Relaxed surfaces of CuGe2 (Fm-3m)

Miller indices refer to the conventional cell with roughly a = 5.8 Å. A slab's termination, or an adsorbate's site, needn't be the most stable one. Unless it was free, the lattice is the bulk crystal's, which may come from another functional.

A (111) slab (5 Cu and 10 Ge atoms), relaxed in r2SCAN:
15
Lattice="4.1551 0 0 -2.0776 3.5984 0 0 0 29.4069" pbc="T T F"
Ge 2.078 1.199 7.145
Cu 0 0 8.015
Ge 0 2.399 8.716
Ge 0 0 10.557
Cu 0 2.399 11.31
Ge 2.078 1.199 12.164
Ge 0 2.399 13.858
Cu 2.078 1.199 14.703
Ge 0 0 15.548
Ge 2.078 1.199 17.243
Cu 0 0 18.097
Ge 0 2.399 18.85
Ge 0 0 20.691
Cu 0 2.399 21.392
Ge 2.078 1.199 22.262

A (100) slab (10 Cu and 20 Ge atoms), relaxed in r2SCAN:
30
Lattice="5.8762 0 0 0 5.8762 0 0 0 28.8306" pbc="T T F"
Cu 0 0 8.027
Ge 1.637 1.631 8.594
Ge 4.239 1.631 8.594
Ge 1.637 4.246 8.594
Ge 4.239 4.246 8.594
Cu 2.938 0 10.145
Cu 0 2.938 10.126
Ge 1.436 1.446 11.483
Ge 4.44 1.446 11.483
Ge 1.436 4.43 11.483
Ge 4.44 4.43 11.483
Cu 2.938 2.938 12.818
Cu 0 0 12.973
Ge 1.511 1.469 14.415
Ge 4.365 1.469 14.415
Ge 1.511 4.407 14.415
Ge 4.365 4.407 14.415
Cu 0 2.938 15.858
Cu 2.938 0 16.013
Ge 1.436 1.492 17.347
Ge 4.44 1.492 17.347
Ge 1.436 4.384 17.347
Ge 4.44 4.384 17.347
Cu 0 0 18.705
Cu 2.938 2.938 18.685
Ge 1.637 1.308 20.237
Ge 4.239 1.308 20.237
Ge 1.637 4.569 20.237
Ge 4.239 4.569 20.237
Cu 0 2.938 20.804

A (210) slab (20 Cu and 40 Ge atoms), relaxed in r2SCAN:
60
Lattice="5.8762 0 0 0 13.1396 0 0 0 27.2796" pbc="T T F"
Ge 1.662 1.815 7.376
Ge 4.215 1.815 7.376
Cu 0 0.043 7.936
Ge 1.273 4.215 8.213
Ge 4.603 4.215 8.213
Ge 1.571 11.237 8.446
Ge 4.305 11.237 8.446
Cu 2.938 5.897 8.472
Cu 0 9.345 9.083
Cu 2.938 2.575 9.444
Ge 1.342 7.295 9.595
Ge 4.535 7.295 9.595
Ge 1.444 0.605 9.839
Ge 4.432 0.605 9.839
Cu 0 5.253 10.333
Cu 2.938 11.923 10.533
Ge 1.535 9.891 10.92
Ge 4.342 9.891 10.92
Ge 1.441 3.387 11.162
Ge 4.435 3.387 11.162
Cu 2.938 7.951 11.576
Cu 0 1.401 11.733
Ge 1.541 5.971 12.225
Ge 4.335 5.971 12.225
Ge 1.43 12.551 12.452
Ge 4.447 12.551 12.452
Cu 0 10.484 12.8
Cu 2.938 4.058 13.153
Ge 1.416 8.507 13.59
Ge 4.461 8.507 13.59
Ge 1.523 2.005 13.69
Ge 4.354 2.005 13.69
Cu 0 6.454 14.126
Cu 2.938 0.028 14.48
Ge 1.508 11.1 14.828
Ge 4.368 11.1 14.828
Ge 1.397 4.54 15.055
Ge 4.479 4.54 15.055
Cu 2.938 9.11 15.547
Cu 0 2.561 15.704
Ge 1.497 7.125 16.117
Ge 4.38 7.125 16.117
Ge 1.404 0.621 16.36
Ge 4.473 0.621 16.36
Cu 0 11.729 16.747
Cu 2.938 5.259 16.946
Ge 1.494 9.907 17.44
Ge 4.382 9.907 17.44
Ge 1.596 3.217 17.684
Ge 4.28 3.217 17.684
Cu 0 7.937 17.835
Cu 2.938 1.167 18.196
Cu 0 4.615 18.808
Ge 1.367 12.414 18.834
Ge 4.509 12.414 18.834
Ge 1.665 6.297 19.067
Ge 4.211 6.297 19.067
Cu 2.938 10.469 19.344
Ge 1.277 8.697 19.904
Ge 4.6 8.697 19.904

A (110) slab (16 Cu and 32 Ge atoms), relaxed in r2SCAN:
48
Lattice="4.1551 0 0 0 11.7525 0 0 0 30.7605" pbc="T T F"
Ge 2.078 1.357 7.219
Ge 2.078 10.395 7.219
Cu 0 0 7.464
Cu 2.078 3.063 9.138
Ge 0 4.518 9.086
Ge 0 7.235 9.086
Cu 2.078 8.69 9.138
Ge 0 1.667 9.214
Ge 0 10.086 9.214
Cu 0 0 11.135
Ge 2.078 1.47 11.229
Ge 2.078 4.433 11.178
Ge 2.078 7.319 11.178
Ge 2.078 10.283 11.229
Cu 0 5.876 11.281
Ge 0 1.47 13.261
Cu 2.078 2.964 13.284
Cu 2.078 8.788 13.284
Ge 0 10.283 13.261
Ge 0 4.419 13.356
Ge 0 7.334 13.356
Cu 0 0 15.293
Ge 2.078 1.481 15.371
Ge 2.078 4.395 15.389
Ge 2.078 7.358 15.389
Ge 2.078 10.271 15.371
Cu 0 5.876 15.468
Ge 0 1.457 17.405
Ge 0 10.295 17.405
Cu 2.078 2.912 17.477
Ge 0 4.406 17.499
Ge 0 7.346 17.499
Cu 2.078 8.841 17.477
Cu 0 0 19.479
Ge 2.078 4.406 19.531
Ge 2.078 7.346 19.531
Ge 2.078 1.443 19.583
Cu 0 5.876 19.625
Ge 2.078 10.309 19.583
Ge 0 4.209 21.546
Ge 0 7.543 21.546
Cu 2.078 2.814 21.622
Cu 2.078 8.939 21.622
Ge 0 1.359 21.675
Ge 0 10.394 21.675
Cu 0 5.876 23.297
Ge 2.078 4.519 23.542
Ge 2.078 7.234 23.542

A (331) slab (10 Cu and 20 Ge atoms), relaxed in r2SCAN:
30
Lattice="4.1551 0 0 2.0776 9.0559 0 0 0 26.9469" pbc="T T F"
Ge 1.768 1.23 7.216
Ge 3.799 7.583 7.777
Cu 5.874 8.941 7.778
Ge 3.87 4.813 8.341
Cu 1.736 3.327 8.696
Ge 3.824 1.98 9.025
Ge 2.104 7.917 9.928
Cu 4.19 6.559 10.22
Ge 2.054 5.125 10.354
Ge 1.984 2.321 11.095
Cu 4.052 0.889 11.387
Ge 4.061 8.538 11.818
Ge 4.1 5.682 12.568
Cu 1.986 4.234 12.732
Ge 4.062 2.797 13.096
Ge 0.093 0.063 13.851
Cu 4.247 7.681 14.215
Ge 2.132 6.234 14.379
Ge 2.171 3.378 15.129
Cu 4.258 1.971 15.56
Ge 2.171 0.539 15.852
Ge 4.178 6.791 16.593
Cu 2.043 5.357 16.727
Ge 4.129 3.999 17.019
Ge 0.332 0.88 17.922
Cu 4.497 8.589 18.251
Ge 2.362 7.103 18.606
Cu 4.514 2.974 19.169
Ge 2.434 4.332 19.17
Ge 2.387 1.629 19.731

A (211) slab (10 Cu and 20 Ge atoms), relaxed in r2SCAN:
30
Lattice="4.1551 0 0 0 10.1779 0 0 0 24.9353" pbc="T T F"
Ge 2.078 0.804 7.088
Ge 2.078 5.845 7.337
Cu 2.078 3.324 7.616
Ge 0 7.381 7.93
Ge 0 2.249 8.184
Cu 0 9.875 8.187
Ge 2.078 9.366 9.462
Cu 2.078 6.941 9.619
Ge 2.078 4.46 9.721
Ge 0 0.817 10.512
Cu 0 3.368 10.547
Ge 0 5.994 10.693
Cu 2.078 0.196 11.802
Ge 2.078 2.652 11.891
Ge 2.078 7.702 11.996
Ge 0 9.261 12.939
Ge 0 4.133 13.044
Cu 0 6.59 13.134
Ge 2.078 0.792 14.243
Cu 2.078 3.417 14.388
Ge 2.078 5.968 14.424
Ge 0 2.326 15.214
Cu 0 10.022 15.316
Ge 0 7.597 15.473
Cu 2.078 7.088 16.748
Ge 2.078 4.536 16.751
Ge 2.078 9.582 17.005
Cu 0 3.462 17.319
Ge 0 0.941 17.599
Ge 0 5.981 17.847
